Relaxed structures: R3c BiAlO3(11-20) on Fd-3m Si(110)

1 cell of BiAlO3(11-20) on 2 of Si(110), with [1-10-1] along [001]; the film is strained by +1.5% and +0.5% in the plane and −0.4% along its normal. The learned potential PET-MAD placed the film on the substrate, for up to three pairs of terminations. DFT then relaxed up to 6 Å on each side of the interface, with the rest of the substrate held and the rest of the film rigid, and the same atoms of each slab alone.

The interface (14 Al, 14 Bi, 4 H, 42 O and 48 Si atoms), relaxed in r2SCAN+rVV10:
122
Lattice="0 5.431 0 -7.6806 0 0 0 0 56" pbc="T T F"
H -7.673 2.223 6.852
H -3.832 2.223 6.852
H -5.749 4.58 6.852
H -1.909 4.58 6.852
Si -5.753 0.02 8.068
Si -1.913 0.02 8.068
Si -7.672 1.355 8.069
Si -3.832 1.355 8.069
Si -7.675 2.723 9.968
Si -3.835 2.723 9.968
Si -5.754 4.077 9.967
Si -1.914 4.077 9.967
Si -5.758 0.004 11.882
Si -1.918 0.004 11.882
Si -7.677 1.359 11.88
Si -3.836 1.359 11.88
Si -3.84 2.716 13.795
Si 0 2.716 13.795
Si -5.76 4.073 13.795
Si -1.92 4.073 13.795
Si -5.76 0 15.715
Si -1.92 0 15.715
Si -3.84 1.358 15.715
Si 0 1.358 15.715
Si -3.84 2.716 17.635
Si 0 2.716 17.635
Si -5.76 4.073 17.635
Si -1.92 4.073 17.635
Si -5.76 0 19.555
Si -1.92 0 19.555
Si -3.84 1.358 19.555
Si 0 1.358 19.555
Si -3.84 2.716 21.476
Si 0 2.716 21.476
Si -5.76 4.073 21.476
Si -1.92 4.073 21.476
Si -5.76 0 23.396
Si -1.92 0 23.396
Si -3.84 1.358 23.396
Si 0 1.358 23.396
Si -3.841 2.717 25.322
Si -0.002 2.717 25.32
Si -5.761 4.071 25.313
Si -1.922 4.074 25.317
Si -0.002 1.346 27.234
Si -3.842 1.351 27.242
Si -5.76 5.429 27.227
Si -1.924 5.429 27.237
Si -0.005 2.713 29.142
Si -5.759 4.084 29.141
Si -3.835 2.704 29.164
Si -1.922 4.089 29.158
O -3.822 1.851 30.604
O -0.013 1.858 30.577
Bi -5.761 5.421 31.594
Bi -1.914 5.42 31.639
Al -7.672 2.881 32.066
Al -3.855 2.885 32.094
O -5.749 3.15 32.057
O -1.92 3.129 32.135
O -7.654 4.619 32.743
O -3.845 4.654 32.713
O -7.621 1.739 33.394
O -3.844 1.792 33.484
O -1.9 0.269 34.428
Al -3.815 0.134 34.471
Al -0.026 0.155 34.465
O -5.727 0.272 34.611
Bi -5.852 2.528 34.601
Bi -1.967 2.52 34.599
O -3.641 4.156 35.704
O -0.007 1.546 35.839
O -7.677 4.286 35.833
O -3.638 1.412 35.981
O -5.726 2.986 36.957
Al -3.859 2.831 37.158
Al -0.019 2.831 37.159
Bi -5.956 5.278 37.165
Bi -2.115 5.277 37.153
O -1.886 2.988 37.361
O -3.888 4.407 38.339
O -7.439 1.468 38.422
O -3.888 1.69 38.641
O -7.438 4.184 38.558
O -1.886 0.27 39.62
Al -3.859 0.115 39.823
Al -0.019 0.115 39.822
Bi -5.956 2.562 39.817
Bi -2.116 2.562 39.828
O -5.726 0.272 40.024
O -0.048 1.691 41.003
O -3.599 4.183 41.085
O -3.598 1.469 41.222
O -0.047 4.406 41.305
O -5.726 2.986 42.284
Al -3.859 2.831 42.486
Al -0.019 2.831 42.486
Bi -5.956 5.278 42.492
Bi -2.115 5.277 42.48
O -1.886 2.988 42.688
O -3.888 4.407 43.666
O -7.5 1.528 43.798
O -7.415 4.215 43.898
O -3.9 1.685 43.954
O -1.846 0.206 44.821
Bi -1.909 2.47 44.983
Bi -5.864 2.536 45.123
Al -3.841 0.085 45.177
Al -7.662 0.032 45.272
O -5.72 0.328 45.41
O -3.286 1.424 46.42
O -0.21 1.616 46.401
O -3.596 4.287 46.615
O -0.225 4.353 46.753
O -5.504 2.599 47.387
Al -3.71 2.637 47.673
Al -0.348 2.844 47.739
Bi -2.197 5.39 47.883
O -2.065 3.132 48.261
Bi -5.942 0.73 48.362
O -3.938 1.26 48.927
O -7.37 2.025 49.138

The strained slab of R3c BiAlO3(11-20) alone (14 Al, 14 Bi and 42 O atoms), relaxed in r2SCAN+rVV10:
70
Lattice="0 5.431 0 -7.6806 0 0 0 0 32" pbc="T T F"
O -3.534 1.977 6.694
O -0.11 1.219 6.902
Bi -2.113 0.694 7.492
O -5.915 3.108 7.543
Bi -6.045 5.377 7.916
Al -7.56 2.619 8.141
Al -4.2 2.821 8.073
O -1.669 2.575 8.449
O -4.084 4.325 9.067
O -7.431 4.27 9.195
O -7.121 1.409 9.396
O -4.083 1.589 9.41
O -1.89 0.317 10.376
Al -3.83 0.011 10.538
Al -0.007 0.06 10.63
Bi -2.005 2.518 10.709
Bi -5.743 2.447 10.827
O -5.696 0.191 11.01
O -0.08 1.66 11.863
O -3.573 4.202 11.922
O -3.65 1.512 12.02
O -0.082 4.372 12.123
O -5.726 2.968 13.134
Al -3.86 2.813 13.336
Al -0.019 2.813 13.337
Bi -5.957 5.26 13.342
Bi -2.116 5.26 13.331
O -1.886 2.97 13.538
O -3.889 4.389 14.517
O -7.439 1.45 14.599
O -7.439 4.166 14.736
O -3.888 1.672 14.819
O -1.886 0.252 15.798
Al -3.86 0.097 16
Al -0.019 0.098 15.999
Bi -5.956 2.544 15.994
Bi -2.117 2.545 16.006
O -5.727 0.254 16.202
O -0.049 1.673 17.18
O -3.599 4.165 17.263
O -3.599 1.451 17.399
O -0.048 4.388 17.482
O -5.726 2.968 18.462
Al -3.86 2.813 18.663
Al -0.019 2.813 18.664
Bi -5.957 5.26 18.669
Bi -2.116 5.26 18.658
O -1.886 2.97 18.865
O -3.889 4.389 19.844
O -7.501 1.51 19.976
O -3.9 1.667 20.132
O -7.416 4.197 20.075
O -1.847 0.188 20.999
Bi -1.909 2.452 21.161
Bi -5.864 2.518 21.301
Al -7.663 0.014 21.45
Al -3.841 0.067 21.354
O -5.721 0.31 21.587
O -3.286 1.406 22.598
O -0.211 1.598 22.578
O -3.596 4.269 22.792
O -0.225 4.335 22.93
O -5.505 2.581 23.564
Al -3.71 2.619 23.851
Al -0.348 2.826 23.916
Bi -2.197 5.372 24.061
O -2.065 3.115 24.439
Bi -5.943 0.712 24.54
O -3.938 1.242 25.105
O -7.371 2.007 25.316

The interface (14 Al, 14 Bi, 4 H, 42 O and 48 Si atoms), relaxed in r2SCAN+rVV10:
122
Lattice="0 5.431 0 -7.6806 0 0 0 0 56" pbc="T T F"
H -7.673 2.223 6.84
H -3.832 2.223 6.84
H -5.749 4.58 6.84
H -1.909 4.58 6.84
Si -5.753 0.02 8.056
Si -1.913 0.02 8.056
Si -7.672 1.355 8.057
Si -3.832 1.355 8.057
Si -7.675 2.723 9.957
Si -3.835 2.723 9.957
Si -5.754 4.077 9.955
Si -1.914 4.077 9.955
Si -5.758 0.004 11.87
Si -1.918 0.004 11.87
Si -7.677 1.359 11.869
Si -3.836 1.359 11.869
Si -3.84 2.716 13.784
Si 0 2.716 13.784
Si -5.76 4.073 13.784
Si -1.92 4.073 13.784
Si -5.76 0 15.704
Si -1.92 0 15.704
Si -3.84 1.358 15.704
Si 0 1.358 15.704
Si -3.84 2.716 17.624
Si 0 2.716 17.624
Si -5.76 4.073 17.624
Si -1.92 4.073 17.624
Si -5.76 0 19.544
Si -1.92 0 19.544
Si -3.84 1.358 19.544
Si 0 1.358 19.544
Si -3.84 2.716 21.464
Si 0 2.716 21.464
Si -5.76 4.073 21.464
Si -1.92 4.073 21.464
Si -5.76 0 23.384
Si -1.92 0 23.384
Si -3.84 1.358 23.384
Si 0 1.358 23.384
Si -3.842 2.715 25.302
Si -0.001 2.715 25.306
Si -5.762 4.07 25.31
Si -1.921 4.07 25.307
Si -5.762 0.005 27.229
Si -1.921 0.007 27.223
Si -3.844 1.358 27.218
Si 0 1.356 27.225
Si -7.679 2.691 29.148
Si -3.843 2.705 29.13
Si -5.769 4.076 29.147
Si -1.911 4.069 29.13
O -5.781 4.934 30.586
O -1.895 4.927 30.564
Bi -7.677 1.35 31.625
Bi -3.838 1.345 31.57
O -3.841 3.649 32.06
Al -5.726 3.941 32.093
Al -1.96 3.938 32.066
O -7.668 3.628 32.157
O -5.724 2.144 32.65
O -1.938 2.163 32.662
O -1.896 5.028 33.428
O -5.745 5.008 33.498
Al -5.783 1.177 34.42
Al -1.898 1.154 34.405
O -7.664 1.498 34.4
O -3.829 1.414 34.548
Bi -0.04 3.815 34.516
Bi -3.853 3.736 34.62
O -5.75 2.889 35.605
O -1.857 2.799 35.692
O -1.716 0.067 35.889
O -5.819 0.203 36.033
O -3.806 4.2 36.95
Bi -0.196 1.061 37.147
Bi -4.037 1.061 37.158
Al -5.78 4.045 37.153
Al -1.939 4.045 37.152
O -7.647 4.202 37.354
O -1.969 0.19 38.333
O -5.519 2.682 38.415
O -1.968 2.904 38.635
O -5.519 5.399 38.552
O -7.647 1.484 39.614
Al -5.78 1.33 39.815
Al -1.94 1.329 39.816
Bi -4.036 3.776 39.81
Bi -0.197 3.776 39.822
O -3.806 1.486 40.018
O -5.809 2.905 40.996
O -1.679 5.397 41.079
O -1.679 2.683 41.216
O -5.808 0.189 41.298
O -3.806 4.2 42.278
Bi -4.037 1.061 42.486
Bi -0.196 1.061 42.474
Al -5.78 4.045 42.48
Al -1.939 4.045 42.479
O -7.647 4.202 42.681
O -1.969 0.19 43.66
O -5.577 2.712 43.767
O -5.532 5.412 43.864
O -1.956 2.918 43.985
O -7.629 1.498 44.861
Bi -0.056 3.717 45.024
Bi -3.996 3.72 45.112
Al -5.751 1.292 45.19
Al -1.929 1.326 45.152
O -3.803 1.484 45.321
O -1.512 5.396 46.331
O -5.83 2.846 46.391
O -5.963 0.163 46.612
O -1.621 2.552 46.63
O -3.686 4.15 47.398
Al -1.857 4.081 47.57
Al -5.96 4.109 47.654
Bi -0.265 0.92 47.917
O -0.044 4.095 48.006
Bi -4.009 0.685 48.269
O -2.04 5.403 48.899
O -5.434 4.904 49.158

The strained slab of R3c BiAlO3(11-20) alone (14 Al, 14 Bi and 42 O atoms), relaxed in r2SCAN+rVV10:
70
Lattice="0 5.431 0 -7.6806 0 0 0 0 32" pbc="T T F"
O -1.589 4.883 6.662
O -5.885 5.404 6.937
Bi -0.183 0.665 7.569
O -3.893 4.058 7.81
Bi -4.118 0.908 7.915
Al -5.697 4.055 8.247
Al -2.13 4.076 8.154
O -7.526 4.125 8.428
O -2.127 0.117 9.215
O -5.468 2.5 9.162
O -1.991 2.799 9.408
O -5.343 5.345 9.508
O -7.643 1.45 10.492
Al -1.915 1.257 10.623
Al -5.77 1.292 10.665
Bi -0.155 3.68 10.692
Bi -3.88 3.687 10.794
O -3.795 1.47 10.955
O -5.798 2.905 11.814
O -1.742 2.688 12.038
O -1.692 5.387 11.956
O -5.818 0.186 12.188
O -3.807 4.17 13.136
Bi -4.037 1.031 13.344
Bi -0.196 1.031 13.332
Al -5.78 4.015 13.338
Al -1.94 4.015 13.337
O -7.647 4.172 13.539
O -1.969 0.16 14.518
O -5.52 2.652 14.6
O -5.519 5.369 14.737
O -1.969 2.875 14.82
O -7.647 1.454 15.799
Al -5.78 1.3 16.001
Al -1.94 1.299 16.002
Bi -4.037 3.746 15.995
Bi -0.197 3.747 16.007
O -3.807 1.457 16.203
O -5.809 2.875 17.182
O -1.679 5.367 17.264
O -1.679 2.653 17.401
O -5.809 0.159 17.484
O -3.807 4.17 18.463
Bi -4.037 1.031 18.671
Bi -0.196 1.031 18.659
Al -5.78 4.015 18.665
Al -1.94 4.015 18.664
O -7.647 4.172 18.867
O -1.969 0.16 19.845
O -5.578 2.682 19.953
O -5.533 5.382 20.049
O -1.956 2.888 20.171
O -7.629 1.469 21.047
Bi -0.057 3.688 21.209
Al -1.93 1.296 21.338
Bi -3.996 3.69 21.298
Al -5.751 1.263 21.376
O -3.804 1.455 21.507
O -1.512 5.366 22.516
O -5.83 2.817 22.576
O -5.963 0.133 22.797
O -1.621 2.523 22.816
O -3.687 4.12 23.583
Al -5.961 4.079 23.839
Al -1.857 4.051 23.756
Bi -0.266 0.891 24.102
O -0.044 4.066 24.191
Bi -4.009 0.655 24.455
O -2.04 5.373 25.084
O -5.434 4.874 25.343

The interface (14 Al, 14 Bi, 4 H, 42 O and 48 Si atoms), relaxed in r2SCAN+rVV10:
122
Lattice="0 5.431 0 -7.6806 0 0 0 0 56" pbc="T T F"
H -7.673 2.223 6.836
H -3.832 2.223 6.836
H -5.749 4.58 6.836
H -1.909 4.58 6.836
Si -5.753 0.02 8.052
Si -1.913 0.02 8.052
Si -7.672 1.355 8.053
Si -3.832 1.355 8.053
Si -7.675 2.723 9.952
Si -3.835 2.723 9.952
Si -5.754 4.077 9.951
Si -1.914 4.077 9.951
Si -5.758 0.004 11.866
Si -1.918 0.004 11.866
Si -7.677 1.359 11.865
Si -3.836 1.359 11.865
Si -3.84 2.716 13.779
Si 0 2.716 13.779
Si -5.76 4.073 13.779
Si -1.92 4.073 13.779
Si -5.76 0 15.699
Si -1.92 0 15.699
Si -3.84 1.358 15.699
Si 0 1.358 15.699
Si -3.84 2.716 17.62
Si 0 2.716 17.62
Si -5.76 4.073 17.62
Si -1.92 4.073 17.62
Si -5.76 0 19.54
Si -1.92 0 19.54
Si -3.84 1.358 19.54
Si 0 1.358 19.54
Si -3.84 2.716 21.46
Si 0 2.716 21.46
Si -5.76 4.073 21.46
Si -1.92 4.073 21.46
Si -5.76 0 23.38
Si -1.92 0 23.38
Si -3.84 1.358 23.38
Si 0 1.358 23.38
Si -0.034 2.749 25.263
Si -5.728 4.033 25.262
Si -1.953 4.109 25.345
Si -3.809 2.677 25.353
Si -5.741 0.04 27.087
Si -0.013 1.306 27.086
Si -3.838 1.41 27.384
Si -1.936 5.38 27.366
Si -7.549 2.548 29.014
Si -5.875 4.253 29.03
Si -1.766 3.897 29.296
Si -4.003 2.864 29.357
O -1.164 4.679 30.672
O -4.616 2.128 30.757
Bi -6.697 0.713 30.928
O -6.727 3.449 32.067
O -2.952 3.589 32.148
Al -4.894 3.346 32.221
Al -0.873 3.597 32.205
Bi -2.883 0.368 32.295
O -4.798 4.999 33.121
O -1.037 4.955 33.34
O -0.938 2.206 33.368
O -4.879 2.244 33.618
O -2.909 0.844 34.498
Bi -6.893 3.084 34.615
Al -4.9 0.654 34.663
Al -0.979 0.715 34.702
Bi -3.022 3.102 34.791
O -6.755 0.877 34.889
O -1.103 2.217 35.918
O -4.624 4.741 35.936
O -4.575 2.007 36.127
O -1.049 4.952 36.151
O -6.736 3.539 37.157
Bi -6.966 0.4 37.364
Bi -3.125 0.4 37.353
Al -4.869 3.384 37.358
Al -1.029 3.384 37.359
O -2.896 3.541 37.56
O -4.898 4.96 38.539
O -0.768 2.021 38.621
O -4.897 2.244 38.841
O -0.768 4.738 38.758
O -2.895 0.824 39.82
Al -4.869 0.669 40.023
Al -1.028 0.669 40.022
Bi -6.966 3.116 40.017
Bi -3.126 3.116 40.028
O -6.736 0.826 40.224
O -1.058 2.244 41.203
O -4.609 4.737 41.285
O -4.608 2.022 41.422
O -1.057 4.959 41.505
O -6.736 3.539 42.484
Bi -6.966 0.4 42.692
Bi -3.125 0.4 42.68
Al -4.869 3.384 42.685
Al -1.029 3.384 42.686
O -2.896 3.541 42.888
O -0.717 1.981 43.89
O -4.898 4.96 43.866
O -0.763 4.718 44.102
O -4.906 2.246 44.195
O -2.906 0.804 45.123
Bi -6.989 3.119 45.265
Al -1.051 0.633 45.367
Al -4.837 0.665 45.373
Bi -3.14 3.12 45.391
O -6.704 0.864 45.62
O -1.102 2.236 46.35
O -4.593 4.716 46.583
O -4.562 2.041 46.874
O -0.936 4.947 46.889
Al -1.008 3.032 47.949
O -6.832 3.23 47.889
Al -5.047 3.491 47.873
Bi -7.015 0.548 48.013
Bi -3.155 0.19 48.317
O -2.659 3.566 48.3
O -0.931 1.536 48.968
O -4.887 4.682 49.179

The strained slab of R3c BiAlO3(11-20) alone (14 Al, 14 Bi and 42 O atoms), relaxed in r2SCAN+rVV10:
70
Lattice="0 5.431 0 -7.6806 0 0 0 0 32" pbc="T T F"
O -4.85 4.261 6.819
O -4.737 1.421 6.899
O -7.51 3.522 7.143
Bi -6.578 5.404 7.501
Bi -3.34 0.118 7.791
Al -4.564 2.853 7.839
O -2.795 3.137 8.09
Al -1.05 3.237 8.325
O -5.015 5.082 9.16
O -0.593 1.873 9.313
O -4.983 2.317 9.508
O -0.79 4.59 9.463
O -2.911 0.834 10.368
Al -0.999 0.581 10.603
Al -4.877 0.677 10.677
Bi -6.92 3.054 10.729
Bi -3.077 3.063 10.778
O -6.715 0.806 11.031
O -1.121 2.249 11.867
O -4.575 4.734 11.943
O -4.569 2.026 12.08
O -1.084 4.969 12.185
O -6.737 3.527 13.161
Bi -6.967 0.388 13.369
Bi -3.126 0.388 13.357
Al -4.87 3.372 13.362
Al -1.03 3.372 13.363
O -2.897 3.529 13.565
O -4.899 4.948 14.543
O -0.769 2.009 14.626
O -4.898 2.231 14.845
O -0.769 4.726 14.762
O -2.896 0.811 15.824
Al -4.87 0.656 16.027
Al -1.029 0.657 16.026
Bi -6.967 3.103 16.021
Bi -3.127 3.103 16.032
O -6.737 0.813 16.228
O -1.059 2.232 17.207
O -4.609 4.724 17.289
O -4.609 2.01 17.426
O -1.058 4.947 17.509
O -6.737 3.527 18.488
Bi -6.967 0.388 18.696
Bi -3.126 0.388 18.684
Al -4.87 3.372 18.689
Al -1.03 3.372 18.69
O -2.897 3.529 18.892
O -0.718 1.968 19.894
O -4.899 4.948 19.87
O -0.764 4.705 20.106
O -4.907 2.234 20.2
O -2.907 0.792 21.127
Bi -6.99 3.107 21.269
Al -1.052 0.621 21.371
Al -4.838 0.653 21.377
Bi -3.141 3.107 21.395
O -6.705 0.851 21.624
O -1.103 2.223 22.354
O -4.593 4.704 22.587
O -4.563 2.029 22.879
O -0.937 4.935 22.893
O -6.833 3.218 23.894
Al -5.048 3.478 23.877
Bi -7.016 0.535 24.017
Al -1.009 3.02 23.953
Bi -3.156 0.177 24.321
O -2.66 3.554 24.304
O -0.932 1.524 24.972
O -4.888 4.669 25.183
